Relaxed crystal structures

ReRuB4 (P-6m2), relaxed in r2SCAN:
{"group": "P-6m2", "cell": {"a": 2.908, "c": 7.355}, "sites": [["Re", "1c", "1/3", "2/3", 0], ["Ru", "1f", "2/3", "1/3", 0.5], ["B", "2h", "1/3", "2/3", 0.2998], ["B", "2i", "2/3", "1/3", 0.2001]]}

ReRuOs2 (P-6m2), relaxed in r2SCAN:
{"group": "P-6m2", "cell": {"a": 2.741, "c": 8.659}, "sites": [["Re", "1a", 0, 0, 0], ["Ru", "1b", 0, 0, 0.5], ["Os", "2h", "1/3", "2/3", 0.2509]]}

RuOsB4 (P-6m2), relaxed in r2SCAN:
{"group": "P-6m2", "cell": {"a": 2.925, "c": 7.273}, "sites": [["Os", "1c", "1/3", "2/3", 0], ["Ru", "1f", "2/3", "1/3", 0.5], ["B", "2h", "1/3", "2/3", 0.3046], ["B", "2i", "2/3", "1/3", 0.1991]]}

ReRuSi2 (Fm-3m), relaxed in PBEsol:
{"group": "Fm-3m", "cell": {"a": 5.874}, "sites": [["Re", "4a", 0, 0, 0], ["Ru", "4b", 0.5, 0.5, 0.5], ["Si", "8c", 0.25, 0.25, 0.25]]}

RuOs3Si4 (R3), relaxed in r2SCAN:
{"group": "R3", "cell": {"a": 6.706, "c": 8.239}, "sites": [["Ru", "3a", 0, 0, 0.127], ["Os", "9b", 0.3339, 0.4167, 0.2933], ["Si", "3a", 0, 0, 0.8396], ["Si", "9b", 0.2806, 0.8917, 0.056]]}

WRe6Ru (P-6m2), relaxed in r2SCAN:
{"group": "P-6m2", "cell": {"a": 5.511, "c": 4.481}, "sites": [["W", "1c", "1/3", "2/3", 0], ["Ru", "1f", "2/3", "1/3", 0.5], ["Re", "3j", 0.8325, 0.1675, 0], ["Re", "3k", 0.1639, 0.8361, 0.5]]}

Re6RuOs (P-6m2), relaxed in r2SCAN:
{"group": "P-6m2", "cell": {"a": 5.514, "c": 4.392}, "sites": [["Os", "1c", "1/3", "2/3", 0], ["Ru", "1f", "2/3", "1/3", 0.5], ["Re", "3j", 0.8345, 0.1655, 0], ["Re", "3k", 0.1645, 0.8355, 0.5]]}

Re5RuB2 (Amm2), relaxed in PBEsol:
{"group": "Amm2", "cell": {"a": 7.288, "b": 2.853, "c": 9.316}, "sites": [["Ru", "2a", 0, 0, 0.4262], ["Re", "2b", 0.5, 0, 0.5811], ["Re", "4c", 0.1839, 0, 0.1363], ["Re", "4c", 0.3158, 0, 0.8731], ["B", "2a", 0, 0, 0.7512], ["B", "2b", 0.5, 0, 0.2615]]}

Re4RuAl3 (P4/mmm), relaxed in PBEsol:
{"group": "P4/mmm", "cell": {"a": 2.989, "c": 12.455}, "sites": [["Ru", "1a", 0, 0, 0], ["Al", "2h", 0.5, 0.5, 0.1142], ["Re", "2g", 0, 0, 0.2499], ["Re", "2h", 0.5, 0.5, 0.3711], ["Al", "1b", 0, 0, 0.5]]}

Re6RuOs (Pmm2), relaxed in r2SCAN:
{"group": "Pmm2", "cell": {"a": 4.395, "b": 5.514, "c": 4.773}, "sites": [["Ru", "1a", 0, 0, 0], ["Re", "1b", 0, 0.5, -0.0015], ["Re", "2g", 0, 0.2481, 0.5033], ["Os", "1d", 0.5, 0.5, 0.3348], ["Re", "1c", 0.5, 0, 0.3367], ["Re", "2h", 0.5, 0.2508, 0.8341]]}

Re6RuOs (P-3m1), relaxed in r2SCAN:
{"group": "P-3m1", "cell": {"a": 5.511, "c": 8.794}, "sites": [["Ru", "2d", "1/3", "2/3", 0.1248], ["Os", "2d", "1/3", "2/3", 0.6256], ["Re", "6i", 0.8355, 0.1645, 0.1247], ["Re", "6i", 0.8344, 0.1656, 0.6251]]}
